Relaxed crystal structures

Al (I-43m), relaxed in r2SCAN:
{"group": "I-43m", "cell": {"a": 9.838}, "sites": [["Al", "2a", 0, 0, 0], ["Al", "8c", 0.3299, 0.3299, 0.3299], ["Al", "24g", 0.3623, 0.3623, 0.0499], ["Al", "24g", 0.0945, 0.0945, 0.2853]]}

Al (P63/mmc), relaxed in r2SCAN:
{"group": "P6_3/mmc", "cell": {"a": 2.824, "c": 9.253}, "sites": [["Al", "2a", 0, 0, 0], ["Al", "2c", "1/3", "2/3", 0.25]]}

Al (P63/mmc), relaxed in r2SCAN:
{"group": "P6_3/mmc", "cell": {"a": 2.822, "c": 23.112}, "sites": [["Al", "4f", "1/3", "2/3", 0.0499], ["Al", "4e", 0, 0, 0.1493], ["Al", "2d", "1/3", "2/3", 0.75]]}
